Relaxed structures: Fm-3m CaS(100) on P4/nmm BaHfN2(001)

5 cells of CaS(100) on 5 of BaHfN2(001), with [03-1] along [120]; the film is strained by +2.6% and +2.6% in the plane and −0.7% along its normal. The learned potential PET-MAD placed the film on the substrate, for up to three pairs of terminations. DFT then relaxed up to 6 Å on each side of the interface, with the rest of the substrate held and the rest of the film rigid, and the same atoms of each slab alone.

The interface (30 Ba, 35 Ca, 30 Hf, 60 N and 35 S atoms), relaxed in r2SCAN+rVV10:
190
Lattice="4.1228 8.2456 0 -8.2456 4.1228 0 0 0 56" pbc="T T F"
Ba 0.004 2.057 6.541
Ba -4.119 6.18 6.541
Ba 0.004 6.18 6.541
Ba -4.119 10.303 6.541
Ba 0.004 10.303 6.541
N -6.191 4.116 6.89
N -2.068 4.116 6.89
N 2.055 4.116 6.89
N -2.068 8.239 6.89
N 2.055 8.239 6.89
Hf -6.185 4.12 8.853
Hf -2.062 4.12 8.853
Hf 2.061 4.12 8.853
Hf -2.062 8.243 8.853
Hf 2.061 8.243 8.853
N -2.06 2.059 9.576
N -4.123 4.122 9.574
N 0 4.122 9.574
N -6.183 6.182 9.576
N -2.06 6.182 9.576
N 2.063 6.182 9.576
N -4.123 8.244 9.574
N 0 8.244 9.574
N 4.123 8.244 9.574
N -2.06 10.305 9.576
Hf -4.122 2.061 10.286
Hf 0.001 2.061 10.286
Hf -4.122 6.184 10.286
Hf 0.001 6.184 10.286
Hf -4.122 10.306 10.286
N -4.123 2.061 12.264
N 0 2.061 12.264
N -4.123 6.184 12.264
N 0 6.184 12.264
N -4.123 10.307 12.264
Ba -6.184 4.123 12.482
Ba -2.061 4.123 12.482
Ba 2.061 4.123 12.482
Ba -2.061 8.246 12.482
Ba 2.061 8.246 12.482
Ba -4.123 2.061 15.014
Ba 0 2.061 15.014
Ba -4.123 6.184 15.014
Ba 0 6.184 15.014
Ba -4.123 10.307 15.014
N -6.184 4.123 15.231
N -2.061 4.123 15.231
N 2.061 4.123 15.231
N -2.061 8.246 15.231
N 2.061 8.246 15.231
Hf -6.184 4.123 17.211
Hf -2.061 4.123 17.211
Hf 2.061 4.123 17.211
Hf -2.061 8.246 17.211
Hf 2.061 8.246 17.211
N 0 0 17.926
N -2.061 2.061 17.926
N -4.123 4.123 17.926
N 0 4.123 17.926
N -6.184 6.184 17.926
N -2.061 6.184 17.926
N 2.061 6.184 17.926
N -4.123 8.246 17.926
N 0 8.246 17.926
N -2.061 10.307 17.926
Hf -4.123 2.061 18.64
Hf 0 2.061 18.64
Hf -4.123 6.184 18.64
Hf 0 6.184 18.64
Hf -4.123 10.307 18.64
N -4.123 2.061 20.62
N 0 2.061 20.62
N -4.123 6.184 20.62
N 0 6.184 20.62
N -4.123 10.307 20.62
Ba -6.184 4.123 20.838
Ba -2.061 4.123 20.838
Ba 2.061 4.123 20.838
Ba -2.061 8.246 20.838
Ba 2.061 8.246 20.838
Ba -4.123 2.061 23.369
Ba 0 2.061 23.369
Ba -4.123 6.184 23.369
Ba 0 6.184 23.369
Ba -4.123 10.307 23.369
N -6.184 4.123 23.587
N -2.061 4.123 23.587
N 2.061 4.123 23.587
N -2.061 8.246 23.587
N 2.061 8.246 23.587
Hf -6.183 4.123 25.545
Hf -2.056 4.133 25.568
Hf 2.052 4.128 25.568
Hf -2.05 8.241 25.568
Hf 2.057 8.236 25.568
N -2.061 2.062 26.235
N -4.12 4.136 26.232
N -6.196 6.187 26.231
N -4.122 8.246 26.235
N -2.048 10.305 26.233
N -4.125 12.356 26.231
N -0.009 4.134 26.342
N -2.05 6.194 26.342
N 2.051 6.176 26.343
N 0.01 8.235 26.342
Hf -0.002 2.03 26.976
Hf -4.119 2.093 26.977
Hf -4.153 6.188 26.977
Hf -4.091 10.305 26.977
Hf 0 6.184 27.072
N -0.095 1.934 28.927
N -4.024 2.19 28.928
N -4.252 6.285 28.927
N -3.996 10.214 28.927
N 0 6.186 29.082
Ba -1.875 3.994 29.243
Ba -6.182 4.124 29.235
Ba -2.182 8.063 29.241
Ba -6.058 8.427 29.239
Ba 1.885 8.363 29.238
Ca 0 6.189 32.212
S -0.454 3.338 32.416
S 2.851 5.736 32.415
S -2.852 6.643 32.416
S 0.453 9.04 32.416
S -6.185 4.128 32.489
Ca -0.773 0.494 32.552
Ca -3.352 3.64 32.552
Ca -5.696 6.961 32.553
Ca -2.55 9.54 32.552
Ca -0.412 3.349 35.243
Ca 2.84 5.778 35.242
S 0 6.189 35.234
Ca -2.84 6.602 35.242
Ca 0.411 9.03 35.242
S -0.814 0.428 35.277
S -3.31 3.706 35.276
Ca -6.185 4.128 35.305
S -5.763 7.003 35.277
S -2.484 9.499 35.276
Ca -0.825 0.418 38.076
S -0.413 3.304 38.076
Ca -3.299 3.716 38.076
S -6.185 4.128 38.076
S 2.885 5.777 38.076
Ca 0 6.19 38.076
S -2.886 6.602 38.076
Ca -5.772 7.014 38.076
S 0.412 9.076 38.076
Ca -2.474 9.488 38.076
S -0.825 0.418 40.898
Ca -0.413 3.304 40.898
S -3.299 3.716 40.898
Ca -6.185 4.128 40.898
Ca 2.885 5.777 40.898
S 0 6.19 40.898
Ca -2.886 6.602 40.898
S -5.772 7.014 40.898
Ca 0.412 9.076 40.898
S -2.474 9.488 40.898
Ca -0.825 0.418 43.719
S -0.413 3.304 43.719
Ca -3.299 3.716 43.719
S -6.185 4.128 43.719
S 2.885 5.777 43.719
Ca 0 6.19 43.719
S -2.886 6.602 43.719
Ca -5.772 7.014 43.719
S 0.412 9.076 43.719
Ca -2.474 9.488 43.719
S -0.825 0.417 46.52
S -3.299 3.716 46.52
S 0 6.189 46.52
S -5.772 7.014 46.52
S -2.474 9.488 46.52
Ca -0.408 3.304 46.555
Ca -6.18 4.129 46.555
Ca -2.882 6.602 46.555
Ca 0.417 9.076 46.555
Ca -5.355 9.9 46.555
Ca -0.82 0.415 49.284
Ca -3.294 3.713 49.284
Ca 0.005 6.187 49.284
Ca -5.767 7.012 49.284
Ca -2.469 9.485 49.284
S -0.409 3.303 49.369
S -6.18 4.127 49.369
S -2.882 6.601 49.369
S 0.416 9.075 49.369
S -5.356 9.899 49.369

The strained slab of Fm-3m CaS(100) alone (35 Ca and 35 S atoms), relaxed in r2SCAN+rVV10:
70
Lattice="4.1228 8.2456 0 -8.2456 4.1228 0 0 0 30.24" pbc="T T F"
S -0.412 3.304 6.65
S -6.185 4.128 6.647
S 2.885 5.777 6.649
S -2.884 6.603 6.65
Ca -0.82 0.414 6.735
Ca -3.296 3.717 6.737
Ca 0.002 6.19 6.738
Ca -5.772 7.015 6.735
S 0.413 9.076 6.652
Ca -2.47 9.485 6.736
S -0.825 0.417 9.494
Ca -0.413 3.303 9.465
S -3.299 3.717 9.497
Ca -6.183 4.129 9.463
Ca 2.887 5.777 9.464
S -0.001 6.19 9.497
Ca -2.886 6.603 9.465
S -5.774 7.014 9.495
Ca 0.413 9.075 9.466
S -2.474 9.489 9.496
Ca -0.826 0.419 12.3
S -0.414 3.305 12.3
Ca -3.3 3.717 12.3
S -6.186 4.129 12.3
S 2.884 5.778 12.3
Ca -0.001 6.191 12.3
S -2.887 6.603 12.3
Ca -5.773 7.015 12.3
S 0.411 9.077 12.3
Ca -2.475 9.489 12.3
S -0.826 0.419 15.122
Ca -0.414 3.305 15.122
S -3.3 3.717 15.122
Ca -6.186 4.129 15.122
Ca 2.884 5.778 15.122
S -0.001 6.191 15.122
Ca -2.887 6.603 15.122
S -5.773 7.015 15.122
Ca 0.411 9.077 15.122
S -2.475 9.489 15.122
Ca -0.826 0.419 17.943
S -0.414 3.305 17.943
Ca -3.3 3.717 17.943
S -6.186 4.129 17.943
S 2.884 5.778 17.943
Ca -0.001 6.191 17.943
S -2.887 6.603 17.943
Ca -5.773 7.015 17.943
S 0.411 9.077 17.943
Ca -2.475 9.489 17.943
S -0.826 0.418 20.744
S -3.3 3.717 20.744
S -0.001 6.19 20.744
S -5.773 7.015 20.744
S -2.475 9.489 20.744
Ca -0.409 3.305 20.778
Ca -6.181 4.13 20.778
Ca 2.889 5.779 20.778
Ca -2.882 6.603 20.778
Ca 0.416 9.077 20.778
Ca -0.821 0.416 23.508
Ca -3.295 3.715 23.508
Ca 0.004 6.188 23.508
Ca -5.768 7.013 23.508
Ca -2.47 9.486 23.508
S -0.41 3.304 23.593
S -6.181 4.128 23.593
S 2.889 5.778 23.593
S -2.883 6.602 23.593
S 0.415 9.076 23.593
